Relaxed surfaces of Ta2NbAu2 (I4/mmm)

Miller indices refer to the conventional cell with roughly a = 3.4 Å, c = 15.4 Å. A slab's termination, or an adsorbate's site, needn't be the most stable one. Unless it was free, the lattice is the bulk crystal's, which may come from another functional.

A (001) slab (2 Au, 1 Nb and 2 Ta atoms), relaxed in r2SCAN:
5
Lattice="3.3903 0 0 0 3.3903 0 0 0 20.9926" pbc="T T F"
Au 0 0 7.463
Ta 1.695 1.695 8.995
Nb 0 0 10.496
Ta 1.695 1.695 11.997
Au 0 0 13.53

A (001) slab with CO added as an adsorbate (8 Au, 1 C, 4 Nb, 1 O and 8 Ta atoms), relaxed in r2SCAN with the first 12 atoms held:
22
Lattice="6.7806 0 0 0 6.7806 0 0 0 20.9926" pbc="T T F"
Au 0 0 6.213
Au 3.39 0 6.213
Au 0 3.39 6.213
Au 3.39 3.39 6.213
Ta 1.695 1.695 7.745
Ta 5.085 1.695 7.745
Ta 1.695 5.085 7.745
Ta 5.085 5.085 7.745
Nb 0 0 9.246
Nb 3.39 0 9.246
Nb 0 3.39 9.246
Nb 3.39 3.39 9.246
Ta 5.085 1.694 10.731
Ta 1.695 5.085 10.731
Ta 5.085 5.085 10.663
Ta 1.695 1.694 11.019
Au 3.519 3.519 12.276
Au 6.652 3.519 12.276
Au 3.521 6.649 12.274
Au 6.65 6.649 12.274
C 1.695 1.691 13.191
O 1.695 1.689 14.357

A (001) slab with CO added as an adsorbate (8 Au, 1 C, 4 Nb, 1 O and 8 Ta atoms), relaxed in r2SCAN with the first 12 atoms held:
22
Lattice="6.7806 0 0 0 6.7806 0 0 0 20.9926" pbc="T T F"
Au 0 0 6.213
Au 3.39 0 6.213
Au 0 3.39 6.213
Au 3.39 3.39 6.213
Ta 1.695 1.695 7.745
Ta 5.085 1.695 7.745
Ta 1.695 5.085 7.745
Ta 5.085 5.085 7.745
Nb 0 0 9.246
Nb 3.39 0 9.246
Nb 0 3.39 9.246
Nb 3.39 3.39 9.246
Ta 1.674 1.738 10.742
Ta 5.105 1.727 10.742
Ta 1.771 5.054 10.748
Ta 5.007 5.065 10.747
Au 3.378 0.094 12.281
Au 3.399 3.306 12.327
Au 6.769 3.485 12.286
Au 0.008 6.719 12.276
C 6.768 0.118 14.274
O 6.761 0.184 15.41
